Sm6ZnCu2Al3 (Cmmm)

This crystal was modelled from La2ZnIn (P4/mmm; itself a constructed crystal) by replacing La by Sm, then replacing In by Al, then replacing 66.7% of the Zn by Cu in an ordered pattern.

We optimised the atoms and lattice with plane-wave PBEsol in our DFT code, keeping the symmetry. We then ran the hybrid HSE06 (our DFT code) on the result.

Computing times, on virtual CPUs of a shared AMD EPYC server
Method | k-points | One run
PBEsol (our DFT code) | 6×4×6 | 2.1 min on 6 CPUs
HSE06 (our DFT code) | 6×4×6 | 57 min on 16 CPUs
One run is the wall time to compute the 12-atom cell from scratch, at fixed geometry with those k-points, plus any analysis of its bands, orbitals and charges, which differs between methods.

PBEsol: Without U the 4f levels lie too near the Fermi level. HSE06: An open 4f shell can settle in one of several states, which need not be the lowest. HSE06 tends to make a metal's bands too wide and its moments too large, so a GGA is often nearer to measurement. Bulk Sm6ZnCu2Al3 was computed with parallel spins. At its relaxed geometry under PBEsol, the lower of two antiparallel starts ends within 15 meV per magnetic atom, so the true order is left open.

The crystal is orthorhombic (Cmmm). Its primitive cell in POSCAR format:
Sm6ZnCu2Al3
1.0
-3.554 -3.554 0
0 0 -7.4337
7.1122 -3.5581 0
Cu Zn Al Sm
2 1 3 6
Direct
0.4939 0 0.9878
0.1728 0 0.3455
0.8333 0 0.6667
0.4998 0.5 0.9997
0.8333 0.5 0.6667
0.1668 0.5 0.3337
0.0026 0.765 0.0053
0.3333 0.7591 0.6667
0.664 0.765 0.3281
0.0026 0.235 0.0053
0.3333 0.2409 0.6667
0.664 0.235 0.3281

Property | Method and value
Formation energy (eV/atom) | PBEsol gives −0.217
Spin moment per atom (μB) | PBEsol gives 2.94, HSE06 gives 3.00
Volume per atom (Å³) | PBEsol gives 23.49

It has no band gap in PBEsol, and the states at the Fermi level are mainly Sm f. It has none in HSE06 either. r2SCAN in the program VASP has no result, as it failed a test of convergence.

At 0 K, the machine-learned potential PET-OMat-S finds it unstable, with imaginary vibration in a supercell of 24 atoms (down to 28i cm⁻¹).